Relaxed point defects in MgGaBr3 (Pnma)

Each is one defect in a periodic cell, named by the atoms that it adds and removes. Nearby atoms may have rearranged, and its site needn't be the most stable one. Unless it was free, the lattice is the bulk crystal's, which may come from another functional.

One Ga vacancy (Br36Ga11Mg12, net moment 1 μB), relaxed in r2SCAN:
59
Lattice="9.6928 3.9112 0 9.6928 15.645 0 19.3856 7.8225 15.1729" pbc="T T T"
Br 6.526 4.917 0.037
Br 16.246 16.628 0.156
Mg 1.546 0.957 0.764
Mg 11.216 8.812 0.79
Mg 11.213 12.733 0.787
Br 19.188 18.601 1.532
Br 9.484 6.849 1.564
Br 9.479 10.747 1.573
Ga 4.661 2.944 2.513
Ga 14.295 14.67 2.545
Ga 14.252 10.759 2.603
Br 22.052 20.542 3.149
Br 12.316 8.804 3.181
Br 12.285 12.716 3.189
Br 7.475 4.899 4.409
Br 17.172 12.713 4.413
Br 17.152 16.626 4.415
Ga 19.145 14.683 5.047
Ga 19.143 18.574 5.021
Ga 9.459 6.848 5.053
Br 14.322 6.858 6.024
Br 14.326 10.762 6.042
Br 24.01 18.571 6.028
Mg 16.054 8.799 6.794
Mg 16.047 12.722 6.797
Mg 25.723 20.539 6.806
Br 11.373 4.896 7.54
Br 17.661 10.765 7.629
Br 21.085 12.718 7.56
Br 17.658 14.671 7.627
Br 21.079 16.621 7.558
Br 27.358 22.492 7.624
Mg 13.009 6.833 8.384
Mg 22.698 14.674 8.402
Mg 22.688 18.596 8.389
Br 14.729 8.803 9.145
Br 24.405 20.534 9.133
Br 24.413 16.635 9.158
Ga 19.579 8.796 10.122
Ga 19.64 12.733 10.128
Ga 29.288 20.528 10.131
Br 21.573 10.757 10.764
Br 21.602 14.675 10.788
Br 31.219 22.489 10.753
Br 16.74 6.867 11.994
Br 26.361 14.723 11.988
Br 26.289 18.601 12.044
Ga 24.308 12.298 12.595
Ga 25.037 16.662 12.731
Br 19.568 8.8 13.599
Br 29.183 16.645 13.64
Br 29.245 20.541 13.601
Mg 27.61 14.585 14.413
Mg 27.539 18.711 14.446
Mg 37.139 26.372 14.373
Br 22.5 10.771 15.118
Br 32.185 18.59 15.12
Br 32.215 22.472 15.106
Br 25.852 16.61 15.153
